Relaxed structures from a DFT study of these cases:
- tetrakis(dimethylamido)hafnium adsorbed on a full inhibitor layer of p-toluidine (bound by toluidine → C7H8N* + ½ H2; 2.0 per nm²) on bare W(110)
- the reaction [C7H7N]H* + Hf(NMe2)4 → [C7H7N]Hf(NMe2)3* + HNMe2 (Hf(NMe2)4 = tetrakis(dimethylamido)hafnium) at a full inhibitor layer of p-toluidine (bound by toluidine → C7H8N* + ½ H2; 2.0 per nm²) on bare W(110)
- the reaction Hf(NMe2)4 → C8H23HfN4* + H* (by C-H scission; Hf(NMe2)4 = tetrakis(dimethylamido)hafnium) at a full inhibitor layer of p-toluidine (bound by toluidine → C7H8N* + ½ H2; 2.0 per nm²) on bare W(110)
- the reaction Hf(NMe2)4 → Hf(NMe2)3* + NMe2* (Hf(NMe2)4 = tetrakis(dimethylamido)hafnium) at a full inhibitor layer of p-toluidine (bound by toluidine → C7H8N* + ½ H2; 2.0 per nm²) on bare W(110)
- tetrakis(dimethylamido)hafnium adsorbed on a full inhibitor layer of p-toluidine (bound by toluidine → C7H8N* + ½ H2; 2.0 per nm²), less one molecule per cell, on bare W(110)
- the reaction Hf(NMe2)4 → C8H23HfN4* + H* (by C-H scission; Hf(NMe2)4 = tetrakis(dimethylamido)hafnium) at a full inhibitor layer of p-toluidine (bound by toluidine → C7H8N* + ½ H2; 2.0 per nm²), less one molecule per cell, on bare W(110)

They can include metastable forms and reference structures, such as a clean host or a free molecule. Learned potentials proposed many of the starting structures, and made any amorphous part.

A slab (C29H48HfN7W84), relaxed in r2SCAN+rVV10 with the first 42 atoms held:
169
Lattice="12.9382 0 0 -5.9863 11.47 0 0 0 30" pbc="T T F"
W 3.862 0.273 6
W 11.586 0.819 6
W 6.373 1.365 6
W 1.159 1.912 6
W 8.883 2.458 6
W 3.669 3.004 6
W -1.545 3.55 6
W 6.179 4.096 6
W 0.965 4.643 6
W 8.69 5.189 6
W 3.476 5.735 6
W -1.738 6.281 6
W 5.986 6.827 6
W 0.772 7.374 6
W 8.497 7.92 6
W 3.283 8.466 6
W -1.931 9.012 6
W 5.793 9.558 6
W 0.579 10.104 6
W -4.635 10.651 6
W 3.09 11.197 6
W 0 0 8.235
W 7.724 0.546 8.235
W 2.51 1.092 8.235
W 10.235 1.639 8.235
W 5.021 2.185 8.235
W -0.193 2.731 8.235
W 7.531 3.277 8.235
W 2.317 3.823 8.235
W 10.042 4.37 8.235
W 4.828 4.916 8.235
W -0.386 5.462 8.235
W 7.338 6.008 8.235
W 2.124 6.554 8.235
W -3.09 7.101 8.235
W 4.635 7.647 8.235
W -0.579 8.193 8.235
W 7.145 8.739 8.235
W 1.931 9.285 8.235
W -3.283 9.832 8.235
W 4.441 10.378 8.235
W -0.772 10.924 8.235
W 8.5 7.916 10.446
W 3.869 0.283 10.453
W 11.58 0.82 10.51
W 6.382 1.368 10.476
W 1.164 1.898 10.481
W 8.89 2.45 10.502
W 3.667 3.008 10.454
W -1.524 3.559 10.482
W 6.165 4.075 10.462
W 0.959 4.616 10.475
W 8.668 5.169 10.461
W 3.468 5.734 10.486
W -1.765 6.272 10.454
W 5.99 6.836 10.47
W 0.765 7.345 10.476
W 3.281 8.484 10.48
W -1.923 9.013 10.469
W 5.788 9.566 10.49
W 0.604 10.11 10.47
W -4.644 10.629 10.468
W 3.099 11.203 10.47
W 2.531 1.022 12.575
W 4.788 4.92 12.628
W 7.287 6 12.574
W -3.118 7.077 12.59
W -0.627 8.197 12.63
W 1.908 9.263 12.595
W -3.258 9.771 12.635
W 0.046 0.011 12.729
W 7.753 0.543 12.734
W 10.235 1.662 12.664
W 4.998 2.209 12.7
W 7.499 3.299 12.712
W 2.348 3.758 12.668
W 9.986 4.394 12.687
W -0.409 5.562 12.705
W 2.081 6.554 12.659
W 4.591 7.627 12.724
W 7.198 8.728 12.703
W 4.437 10.383 12.748
W -0.768 10.915 12.697
W -0.17 2.679 12.768
C -1.507 9.778 14.498
C 9.815 5.459 14.637
C 4.161 6.356 14.567
C 4.519 0.82 14.692
C 6.679 1.981 14.75
C 0.843 3.898 14.664
C -1.785 4.876 14.721
C 0.662 5.354 14.698
C 6.337 7.6 14.651
C -1.592 3.411 14.773
H 4.731 5.423 14.814
H -3.091 6.565 14.804
H -2.579 9.78 14.817
C 6.296 10.044 14.762
C -0.781 11.011 14.839
C 0.67 11.003 14.791
C 7.427 0.747 14.931
C 5.234 2.069 14.886
N 7.405 3.197 14.95
N 2.212 3.546 14.903
C -0.686 5.795 14.904
H 6.845 6.665 14.929
C 4.89 7.589 14.865
C 4.176 8.845 14.865
C 7.064 8.829 14.901
H -1.01 8.859 14.866
C 4.85 10.124 14.935
N 6.989 11.273 14.948
H 3.458 0.793 14.987
C -0.213 2.958 14.957
H 3.175 6.32 15.03
H 1.141 10.065 15.092
H 2.324 2.574 15.168
H 1.432 5.952 15.185
H 3.138 8.8 15.182
H 10.603 2.822 15.32
H 9.029 5.046 15.267
H -5.021 11.163 15.335
H 12.429 0.496 15.444
H 8.308 3.036 15.38
H -0.879 6.75 15.372
H 4.818 2.841 15.531
H 6.868 3.88 15.477
H 7.98 8.822 15.48
H 8.301 0.753 15.577
H 2.665 4.147 15.598
H 4.47 10.868 15.634
H -0.007 2.191 15.7
H 7.554 5.678 16.834
H 5.916 6.298 17.055
H 0.772 4.879 17.243
H 2.38 6.736 17.177
H -1.44 11.376 17.323
H 5.916 0.993 17.48
C 6.703 5.712 17.533
H 1.315 3.276 17.728
H 8.077 3.332 17.721
N 2.805 4.764 17.842
C 1.416 4.341 17.95
N 6.234 4.387 17.872
H 3.947 6.543 17.945
C 5.037 0.612 18.005
C 2.904 6.209 17.987
H 2.299 0.665 18.147
N 4.145 1.69 18.38
H 7.058 6.263 18.419
C 7.297 3.586 18.456
Hf 4.423 3.686 18.525
H 6.911 2.633 18.843
H 5.371 0.043 18.886
C 2.895 1.186 18.914
H 2.471 6.559 18.937
H 1.013 4.521 18.959
H 2.278 1.998 19.317
H 7.788 4.102 19.294
H 3.064 0.473 19.735
H 4.948 6.039 20.163
N 4.491 4.014 20.534
C 4.798 5.35 21.002
H 4.124 2.085 21.265
C 4.317 3.094 21.633
H 5.718 5.369 21.606
H 3.991 5.766 21.624
H 5.215 3.051 22.269
H 3.478 3.385 22.284

A slab (C29H48HfN7W84), relaxed in r2SCAN+rVV10 with the first 42 atoms held:
169
Lattice="12.9382 0 0 -5.9863 11.47 0 0 0 30" pbc="T T F"
W 3.862 0.273 6
W 11.586 0.819 6
W 6.373 1.365 6
W 1.159 1.912 6
W 8.883 2.458 6
W 3.669 3.004 6
W -1.545 3.55 6
W 6.179 4.096 6
W 0.965 4.643 6
W 8.69 5.189 6
W 3.476 5.735 6
W -1.738 6.281 6
W 5.986 6.827 6
W 0.772 7.374 6
W 8.497 7.92 6
W 3.283 8.466 6
W -1.931 9.012 6
W 5.793 9.558 6
W 0.579 10.104 6
W -4.635 10.651 6
W 3.09 11.197 6
W 0 0 8.235
W 7.724 0.546 8.235
W 2.51 1.092 8.235
W 10.235 1.639 8.235
W 5.021 2.185 8.235
W -0.193 2.731 8.235
W 7.531 3.277 8.235
W 2.317 3.823 8.235
W 10.042 4.37 8.235
W 4.828 4.916 8.235
W -0.386 5.462 8.235
W 7.338 6.008 8.235
W 2.124 6.554 8.235
W -3.09 7.101 8.235
W 4.635 7.647 8.235
W -0.579 8.193 8.235
W 7.145 8.739 8.235
W 1.931 9.285 8.235
W -3.283 9.832 8.235
W 4.441 10.378 8.235
W -0.772 10.924 8.235
W 3.869 0.283 10.457
W 11.578 0.813 10.497
W 6.378 1.367 10.477
W 1.161 1.895 10.477
W 8.891 2.455 10.508
W 3.662 3.006 10.456
W -1.53 3.561 10.481
W 6.16 4.073 10.462
W 0.961 4.625 10.469
W 8.665 5.175 10.457
W 3.469 5.736 10.481
W -1.764 6.265 10.468
W 5.994 6.835 10.467
W 0.759 7.348 10.478
W 8.504 7.918 10.451
W 3.281 8.487 10.475
W -1.923 9.012 10.471
W 5.794 9.565 10.487
W 0.601 10.111 10.473
W -4.641 10.625 10.471
W 3.097 11.204 10.467
W 2.53 1.024 12.575
W 4.775 4.917 12.627
W 7.287 5.984 12.568
W -3.121 7.076 12.593
W -0.618 8.191 12.634
W 1.913 9.264 12.595
W -3.256 9.771 12.64
W 0.044 0.006 12.721
W 7.747 0.543 12.734
W 10.218 1.662 12.669
W 4.99 2.211 12.716
W -0.193 2.686 12.692
W 7.497 3.287 12.703
W 2.321 3.768 12.66
W 10.02 4.372 12.727
W -0.364 5.543 12.738
W 2.116 6.548 12.652
W 4.611 7.639 12.708
W 7.19 8.725 12.719
W 4.432 10.396 12.734
W -0.771 10.915 12.707
C 4.022 6.422 14.52
C -1.505 9.782 14.51
C 9.638 5.591 14.604
C 4.512 0.823 14.722
C 6.666 1.993 14.749
C 0.588 3.901 14.684
C 6.226 7.622 14.702
C 11.059 3.484 14.806
C -2.002 4.947 14.782
H 4.536 5.47 14.815
H -3.219 6.7 14.759
C 4.094 8.918 14.802
H -2.577 9.773 14.826
C 6.249 10.067 14.754
C 0.666 11.015 14.804
C 7.423 0.762 14.927
C 5.223 2.073 14.911
C -0.491 2.954 14.886
N 7.403 3.204 14.929
N 1.967 3.512 14.869
C 0.445 5.333 14.868
H 2.998 6.429 14.921
C 4.775 7.638 14.855
C 6.986 8.834 14.916
H -1 8.865 14.871
C 4.804 10.174 14.919
C -0.784 11.017 14.858
N 6.972 11.279 14.939
H 3.45 0.796 15.005
C -0.868 5.832 14.958
H 6.71 6.678 14.978
H 2.052 2.531 15.104
H 3.049 8.902 15.105
H 1.139 10.082 15.111
H 8.792 5.233 15.186
H 6.848 3.946 15.337
H -5.046 11.141 15.337
H 12.429 0.518 15.432
H 10.351 2.938 15.439
H 8.278 3.074 15.424
H 1.25 5.867 15.357
H -1.046 6.809 15.384
H 4.799 2.846 15.548
H 7.89 8.814 15.516
H 8.289 0.776 15.585
H -0.317 2.191 15.644
H 2.44 4.07 15.582
H 4.426 10.928 15.608
H 1.18 7.578 16.576
H 6.69 5.534 16.74
H 1.947 1.53 17.025
H 2.869 7.71 17.078
C 1.864 7.473 17.433
H 0.977 2.944 17.478
H 6.192 3.985 17.462
H 5.529 7.643 17.528
H 4.418 1.513 17.726
C 6.353 5.046 17.669
H -0.225 5.719 17.651
C 1.77 2.276 17.82
N 1.824 6.143 18
N 2.967 3.014 18.135
N 5.148 5.654 18.169
H 1.568 8.237 18.17
H 7.185 5.128 18.385
C 5.322 7.071 18.443
C 0.495 5.802 18.478
C 4.046 2.133 18.555
H 1.396 1.711 18.69
Hf 3.324 4.946 18.687
H 4.899 2.715 18.931
H 4.413 7.495 18.892
H 0.501 4.835 18.996
H 0.114 6.55 19.19
H 6.143 7.248 19.154
H 3.733 1.465 19.37
H 1.629 3.561 20.738
N 3.248 4.906 20.73
H 4.869 6.185 21.11
C 2.24 4.144 21.435
C 4.096 5.631 21.648
H 1.561 4.788 22.015
H 2.692 3.431 22.143
H 3.526 6.353 22.254
H 4.605 4.953 22.351

A slab (C21H24N3W84), relaxed in r2SCAN+rVV10 with the first 42 atoms held:
132
Lattice="12.9382 0 0 -5.9863 11.47 0 0 0 22.5" pbc="T T F"
W 3.862 0.273 6
W 11.586 0.819 6
W 6.373 1.365 6
W 1.159 1.912 6
W 8.883 2.458 6
W 3.669 3.004 6
W -1.545 3.55 6
W 6.179 4.096 6
W 0.965 4.643 6
W 8.69 5.189 6
W 3.476 5.735 6
W -1.738 6.281 6
W 5.986 6.827 6
W 0.772 7.374 6
W 8.497 7.92 6
W 3.283 8.466 6
W -1.931 9.012 6
W 5.793 9.558 6
W 0.579 10.104 6
W -4.635 10.651 6
W 3.09 11.197 6
W 0 0 8.235
W 7.724 0.546 8.235
W 2.51 1.092 8.235
W 10.235 1.639 8.235
W 5.021 2.185 8.235
W -0.193 2.731 8.235
W 7.531 3.277 8.235
W 2.317 3.823 8.235
W 10.042 4.37 8.235
W 4.828 4.916 8.235
W -0.386 5.462 8.235
W 7.338 6.008 8.235
W 2.124 6.554 8.235
W -3.09 7.101 8.235
W 4.635 7.647 8.235
W -0.579 8.193 8.235
W 7.145 8.739 8.235
W 1.931 9.285 8.235
W -3.283 9.832 8.235
W 4.441 10.378 8.235
W -0.772 10.924 8.235
W 3.869 0.283 10.455
W 11.578 0.814 10.499
W 6.378 1.368 10.476
W 1.16 1.896 10.479
W 8.891 2.454 10.508
W 3.661 3.007 10.457
W -1.529 3.561 10.483
W 6.16 4.073 10.462
W 0.96 4.625 10.471
W 8.665 5.173 10.457
W 3.469 5.736 10.48
W -1.763 6.265 10.469
W 5.994 6.835 10.466
W 0.759 7.348 10.476
W 8.504 7.917 10.451
W 3.281 8.488 10.474
W -1.923 9.012 10.47
W 5.794 9.564 10.487
W 0.601 10.111 10.471
W -4.642 10.625 10.471
W 3.098 11.204 10.467
W 2.529 1.024 12.575
W 4.774 4.919 12.627
W 7.287 5.985 12.568
W 2.116 6.549 12.647
W -3.12 7.075 12.593
W -0.618 8.191 12.632
W 1.914 9.266 12.594
W -3.257 9.769 12.639
W 0.044 0.005 12.721
W 7.747 0.545 12.73
W 10.218 1.663 12.67
W 4.988 2.212 12.714
W -0.191 2.687 12.702
W 7.494 3.288 12.706
W 2.32 3.768 12.66
W 10.016 4.372 12.722
W -0.365 5.546 12.744
W 4.612 7.639 12.709
W 7.191 8.722 12.72
W 4.433 10.395 12.735
W -0.771 10.916 12.702
C 4.026 6.428 14.522
C -1.5 9.779 14.503
C 9.639 5.587 14.599
C 4.514 0.816 14.714
C 6.665 1.992 14.75
C 0.593 3.908 14.691
C 6.233 7.623 14.722
C 11.067 3.481 14.8
C -2 4.944 14.778
H 4.538 5.474 14.812
H -3.217 6.695 14.756
C 4.097 8.917 14.815
H -2.571 9.768 14.822
C 6.25 10.068 14.756
C 0.672 11.015 14.795
C 7.426 0.764 14.923
C 5.222 2.068 14.906
C -0.481 2.956 14.896
N 7.394 3.207 14.942
N 1.97 3.514 14.884
C 0.444 5.34 14.879
H 3 6.441 14.918
C 4.783 7.641 14.857
C 6.989 8.837 14.921
H -0.994 8.862 14.864
C 4.806 10.174 14.921
C -0.779 11.012 14.85
N 6.972 11.281 14.938
H 3.451 0.786 14.996
C -0.872 5.831 14.966
H 6.715 6.681 15.012
H 2.055 2.535 15.132
H 3.055 8.894 15.127
H 1.146 10.083 15.1
H 8.794 5.228 15.182
H -5.047 11.146 15.339
H 12.428 0.525 15.421
H 10.355 2.931 15.425
H 8.269 3.077 15.438
H 6.833 3.941 15.356
H 1.242 5.894 15.361
H -1.055 6.806 15.395
H 7.897 8.824 15.512
H 8.292 0.776 15.579
H 4.803 2.832 15.555
H 2.454 4.095 15.566
H 4.428 10.93 15.606
H -0.307 2.211 15.674

A slab (C21H24N3W84), relaxed in r2SCAN+rVV10 with the first 42 atoms held:
132
Lattice="12.9382 0 0 -5.9863 11.47 0 0 0 22.5" pbc="T T F"
W 3.862 0.273 6
W 11.586 0.819 6
W 6.373 1.365 6
W 1.159 1.912 6
W 8.883 2.458 6
W 3.669 3.004 6
W -1.545 3.55 6
W 6.179 4.096 6
W 0.965 4.643 6
W 8.69 5.189 6
W 3.476 5.735 6
W -1.738 6.281 6
W 5.986 6.827 6
W 0.772 7.374 6
W 8.497 7.92 6
W 3.283 8.466 6
W -1.931 9.012 6
W 5.793 9.558 6
W 0.579 10.104 6
W -4.635 10.651 6
W 3.09 11.197 6
W 0 0 8.235
W 7.724 0.546 8.235
W 2.51 1.092 8.235
W 10.235 1.639 8.235
W 5.021 2.185 8.235
W -0.193 2.731 8.235
W 7.531 3.277 8.235
W 2.317 3.823 8.235
W 10.042 4.37 8.235
W 4.828 4.916 8.235
W -0.386 5.462 8.235
W 7.338 6.008 8.235
W 2.124 6.554 8.235
W -3.09 7.101 8.235
W 4.635 7.647 8.235
W -0.579 8.193 8.235
W 7.145 8.739 8.235
W 1.931 9.285 8.235
W -3.283 9.832 8.235
W 4.441 10.378 8.235
W -0.772 10.924 8.235
W 3.869 0.283 10.454
W 11.579 0.817 10.504
W 6.379 1.368 10.476
W 1.16 1.898 10.481
W 8.891 2.452 10.503
W 3.663 3.007 10.456
W -1.525 3.56 10.481
W 6.161 4.073 10.461
W 0.96 4.622 10.475
W 8.667 5.171 10.457
W 3.469 5.735 10.482
W -1.763 6.269 10.462
W 5.993 6.836 10.468
W 0.762 7.348 10.476
W 8.503 7.917 10.45
W 3.282 8.486 10.477
W -1.923 9.012 10.47
W 5.793 9.565 10.491
W 0.602 10.111 10.47
W -4.643 10.626 10.47
W 3.098 11.203 10.466
W 2.528 1.023 12.575
W 4.78 4.92 12.625
W 7.288 5.991 12.568
W -3.12 7.074 12.595
W -0.624 8.195 12.631
W 1.911 9.267 12.595
W -3.257 9.77 12.638
W 0.046 0.009 12.727
W 7.75 0.545 12.729
W 10.227 1.663 12.664
W 4.993 2.211 12.71
W -0.179 2.682 12.74
W 7.499 3.291 12.704
W 2.333 3.761 12.662
W 10 4.385 12.699
W -0.385 5.559 12.732
W 2.102 6.555 12.653
W 4.603 7.635 12.716
W 7.193 8.722 12.718
W 4.432 10.389 12.74
W -0.769 10.918 12.702
C 4.069 6.408 14.542
C -1.497 9.776 14.501
C 9.726 5.511 14.618
C 4.518 0.814 14.713
C 6.669 1.99 14.743
C 0.724 3.907 14.682
C -1.89 4.897 14.742
C 6.268 7.616 14.712
C -1.721 3.431 14.767
C 0.552 5.349 14.81
H 4.601 5.46 14.813
H -3.151 6.618 14.779
C 4.123 8.895 14.826
H -2.568 9.769 14.82
C 6.264 10.061 14.761
C -0.775 11.009 14.85
C 0.676 11.012 14.789
C 7.429 0.761 14.92
C 5.225 2.068 14.901
C -0.333 2.951 14.927
N 7.399 3.204 14.939
N 2.1 3.539 14.891
C -0.783 5.803 14.945
C 4.819 7.627 14.861
C 7.013 8.837 14.92
H -0.995 8.857 14.863
C 4.82 10.16 14.924
N 6.974 11.281 14.943
H 3.456 0.781 14.995
H 3.057 6.411 14.961
H 6.759 6.678 15.001
H 3.082 8.864 15.139
H 1.152 10.079 15.093
H 2.212 2.57 15.164
H 8.912 5.13 15.231
H 10.49 2.851 15.344
H 1.328 5.924 15.307
H -5.042 11.157 15.34
H 12.423 0.516 15.43
H 8.273 3.07 15.433
H 6.841 3.94 15.354
H -0.983 6.767 15.392
H 2.583 4.154 15.54
H 7.926 8.828 15.504
H 8.293 0.774 15.58
H 4.812 2.829 15.558
H 4.44 10.912 15.614
H -0.148 2.204 15.697

A slab (C29H48HfN7W84), relaxed in r2SCAN+rVV10 with the first 42 atoms held:
169
Lattice="12.9382 0 0 -5.9863 11.47 0 0 0 30" pbc="T T F"
W 3.862 0.273 6
W 11.586 0.819 6
W 6.373 1.365 6
W 1.159 1.912 6
W 8.883 2.458 6
W 3.669 3.004 6
W -1.545 3.55 6
W 6.179 4.096 6
W 0.965 4.643 6
W 8.69 5.189 6
W 3.476 5.735 6
W -1.738 6.281 6
W 5.986 6.827 6
W 0.772 7.374 6
W 8.497 7.92 6
W 3.283 8.466 6
W -1.931 9.012 6
W 5.793 9.558 6
W 0.579 10.104 6
W -4.635 10.651 6
W 3.09 11.197 6
W 0 0 8.235
W 7.724 0.546 8.235
W 2.51 1.092 8.235
W 10.235 1.639 8.235
W 5.021 2.185 8.235
W -0.193 2.731 8.235
W 7.531 3.277 8.235
W 2.317 3.823 8.235
W 10.042 4.37 8.235
W 4.828 4.916 8.235
W -0.386 5.462 8.235
W 7.338 6.008 8.235
W 2.124 6.554 8.235
W -3.09 7.101 8.235
W 4.635 7.647 8.235
W -0.579 8.193 8.235
W 7.145 8.739 8.235
W 1.931 9.285 8.235
W -3.283 9.832 8.235
W 4.441 10.378 8.235
W -0.772 10.924 8.235
W 3.859 0.283 10.449
W 8.501 7.929 10.444
W 0.587 10.113 10.448
W 11.585 0.828 10.488
W 6.377 1.369 10.475
W 1.168 1.898 10.471
W 8.891 2.455 10.498
W 3.679 3.03 10.492
W -1.519 3.565 10.462
W 6.163 4.076 10.472
W 0.974 4.628 10.49
W 8.678 5.174 10.454
W 3.467 5.729 10.512
W -1.755 6.273 10.45
W 5.989 6.825 10.477
W 0.767 7.346 10.476
W 3.284 8.473 10.465
W -1.931 9.012 10.466
W 5.792 9.557 10.466
W -4.653 10.63 10.485
W 3.095 11.201 10.455
W 7.337 6.026 12.524
W 2.512 1.012 12.559
W 10.22 1.696 12.631
W -3.111 7.065 12.61
W -0.633 8.179 12.613
W 1.906 9.252 12.558
W -3.255 9.757 12.626
W 7.735 0.536 12.723
W 5.003 2.169 12.69
W -0.17 2.663 12.695
W 7.546 3.248 12.727
W 2.378 3.775 12.706
W 10.033 4.403 12.679
W -0.351 5.578 12.736
W 2.164 6.568 12.699
W 4.608 7.683 12.667
W 4.413 10.462 12.683
W -0.777 10.898 12.699
W 6.946 11.46 12.743
W 4.83 4.953 12.849
W 7.162 8.728 12.768
H 6.579 4.725 13.605
C 3.115 8.048 14.491
C -1.495 9.728 14.483
C 9.851 5.455 14.636
H 2.295 8.791 14.625
C 4.383 8.857 14.619
C 4.552 0.767 14.7
C 6.734 1.9 14.742
C -1.674 3.35 14.713
C 0.78 3.702 14.66
C -1.775 4.825 14.716
C 5.687 8.21 14.705
C 0.694 5.162 14.778
H -3.043 6.552 14.837
H -0.995 8.799 14.83
H -2.564 9.701 14.805
C 0.675 10.934 14.814
C -0.769 10.955 14.849
C 5.502 11.058 14.849
C 7.449 0.662 14.925
C 5.284 2.002 14.869
C -0.328 2.815 14.89
N 7.48 3.086 14.948
N 2.098 3.197 14.89
C 6.892 8.981 14.936
C 4.298 10.27 14.873
C 6.824 10.447 14.88
H 3.498 0.766 14.994
H 2.032 2.191 15.029
C -0.627 5.674 14.955
H 5.708 7.204 15.068
H 9.047 5.021 15.219
C 4.772 5.163 15.177
H 1.12 10.008 15.156
H 11.41 0.588 15.258
H 10.488 2.803 15.258
H 4.034 4.361 15.25
H 1.522 5.666 15.278
H 2.947 7.33 15.304
H 3.414 10.669 15.346
H -4.204 10.913 15.322
H 8.369 2.9 15.398
H -0.784 6.626 15.441
H -0.154 1.927 15.487
H 4.886 2.758 15.529
H 6.864 3.792 15.475
H 4.247 6.095 15.452
H 7.327 6.208 15.467
H 8.322 0.679 15.572
H 7.646 8.552 15.588
H 2.539 3.594 15.737
N -5.127 11.181 15.657
N 5.85 4.83 16.147
C 6.875 5.834 16.4
H -5.195 10.889 16.635
H 7.665 5.38 17.005
H 6.524 6.727 16.951
H 4.709 8.171 17.122
H 2.506 1.524 17.272
H 0.875 3.343 17.436
H 4.206 1.836 17.643
N 2.966 3.541 17.731
Hf 4.512 4.929 17.744
H 3.11 8.608 17.728
C 3.184 2.118 17.908
H 6.381 2.714 17.928
H 1.414 4.959 17.902
C 4.053 8.106 17.992
C 1.594 3.892 18.062
N 3.836 6.731 18.38
H 4.512 8.683 18.808
H 3.006 1.804 18.948
C 6.607 3.13 18.916
H 7.684 3.366 18.929
H 1.351 3.659 19.111
N 5.804 4.307 19.183
H 1.997 7.02 19.406
C 3.012 6.632 19.572
H 6.437 2.336 19.658
H 2.913 5.589 19.898
H 3.45 7.193 20.411
C 6.143 4.904 20.454
H 7.205 5.192 20.492
H 5.549 5.803 20.628
H 5.967 4.213 21.292

A slab (C29H48HfN7W84), relaxed in r2SCAN+rVV10 with the first 42 atoms held:
169
Lattice="12.9382 0 0 -5.9863 11.47 0 0 0 30" pbc="T T F"
W 3.862 0.273 6
W 11.586 0.819 6
W 6.373 1.365 6
W 1.159 1.912 6
W 8.883 2.458 6
W 3.669 3.004 6
W -1.545 3.55 6
W 6.179 4.096 6
W 0.965 4.643 6
W 8.69 5.189 6
W 3.476 5.735 6
W -1.738 6.281 6
W 5.986 6.827 6
W 0.772 7.374 6
W 8.497 7.92 6
W 3.283 8.466 6
W -1.931 9.012 6
W 5.793 9.558 6
W 0.579 10.104 6
W -4.635 10.651 6
W 3.09 11.197 6
W 0 0 8.235
W 7.724 0.546 8.235
W 2.51 1.092 8.235
W 10.235 1.639 8.235
W 5.021 2.185 8.235
W -0.193 2.731 8.235
W 7.531 3.277 8.235
W 2.317 3.823 8.235
W 10.042 4.37 8.235
W 4.828 4.916 8.235
W -0.386 5.462 8.235
W 7.338 6.008 8.235
W 2.124 6.554 8.235
W -3.09 7.101 8.235
W 4.635 7.647 8.235
W -0.579 8.193 8.235
W 7.145 8.739 8.235
W 1.931 9.285 8.235
W -3.283 9.832 8.235
W 4.441 10.378 8.235
W -0.772 10.924 8.235
W 3.861 0.284 10.448
W 8.5 7.928 10.445
W 0.587 10.114 10.449
W 11.592 0.818 10.498
W 6.376 1.368 10.476
W 1.17 1.904 10.471
W 8.893 2.453 10.498
W 3.677 3.029 10.492
W -1.518 3.566 10.466
W 6.163 4.072 10.473
W 0.972 4.629 10.49
W 8.676 5.172 10.453
W 3.469 5.731 10.51
W -1.756 6.272 10.452
W 5.987 6.82 10.475
W 0.768 7.347 10.477
W 3.286 8.478 10.466
W -1.933 9.013 10.467
W 5.796 9.548 10.466
W -4.649 10.629 10.48
W 3.096 11.202 10.457
W 7.335 6.018 12.524
W 2.503 1.016 12.564
W 10.215 1.702 12.629
W -3.116 7.066 12.608
W -0.638 8.183 12.613
W 1.91 9.256 12.557
W -3.272 9.757 12.626
W 12.917 0.006 12.692
W 7.734 0.535 12.727
W 4.996 2.168 12.694
W -0.167 2.668 12.723
W 7.543 3.246 12.73
W 2.374 3.794 12.699
W 10.029 4.404 12.681
W -0.353 5.58 12.74
W 2.161 6.574 12.699
W 4.607 7.68 12.667
W 4.428 10.46 12.712
W -0.783 10.898 12.694
W 4.827 4.945 12.843
W 7.155 8.72 12.751
H 6.575 4.724 13.609
C 3.103 8.047 14.491
C -1.499 9.725 14.472
C 9.822 5.481 14.626
H 2.297 8.805 14.627
C 4.384 8.836 14.614
C 4.546 0.76 14.693
C 6.729 1.893 14.747
C -1.698 3.386 14.719
C 0.759 3.754 14.659
C -1.802 4.859 14.722
C 5.671 8.151 14.694
C 0.659 5.213 14.792
H -3.076 6.581 14.821
H -1.007 8.794 14.826
H -2.572 9.706 14.785
C -0.774 10.949 14.844
C 0.67 10.929 14.819
C 5.575 11.007 14.809
C 7.443 0.656 14.93
C 5.278 1.995 14.869
C -0.343 2.856 14.908
N 2.093 3.296 14.9
C 4.315 10.258 14.857
H 3.488 0.752 14.982
H 2.101 2.286 14.992
N 7.472 3.081 14.953
C -0.663 5.715 14.96
H 5.666 7.139 15.04
C 6.88 8.894 14.995
C 6.81 10.305 15.093
H 11.498 0.531 15.237
H 4.054 4.316 15.226
H 9.016 5.049 15.205
C 4.763 5.141 15.179
H 1.115 10.003 15.162
H 10.475 2.839 15.279
H 1.487 5.723 15.284
H 2.928 7.332 15.305
H 0.982 0.453 15.432
H 8.36 2.897 15.405
H -0.83 6.673 15.431
H 3.498 10.653 15.445
H 4.884 2.743 15.542
H 6.856 3.782 15.484
H 4.203 6.054 15.456
H 7.312 6.191 15.48
H 7.669 8.389 15.54
H 8.328 0.667 15.56
H -0.211 2.056 15.629
H 2.511 3.694 15.759
H -4.255 10.501 15.784
N -5.145 10.987 15.802
N 5.832 4.821 16.163
C 6.858 5.825 16.414
H 7.646 5.373 17.024
H 6.508 6.723 16.959
H 4.743 8.217 17.118
H 2.459 1.598 17.282
H 0.821 3.415 17.456
H 4.158 1.919 17.654
N 2.911 3.62 17.739
Hf 4.484 4.979 17.748
H 3.138 8.681 17.688
C 3.134 2.198 17.916
H 1.356 5.033 17.913
H 6.373 2.762 17.979
C 4.068 8.165 17.973
C 1.541 3.969 18.077
N 3.82 6.793 18.357
H 4.519 8.735 18.798
H 2.952 1.881 18.954
C 6.548 3.167 18.982
H 7.623 3.393 19.059
H 1.303 3.737 19.127
N 5.741 4.349 19.215
H 1.967 7.114 19.348
C 2.974 6.713 19.536
H 6.33 2.369 19.707
H 2.854 5.673 19.865
H 3.404 7.273 20.378
C 6.023 4.938 20.504
H 7.084 5.218 20.595
H 5.429 5.841 20.653
H 5.8 4.244 21.328
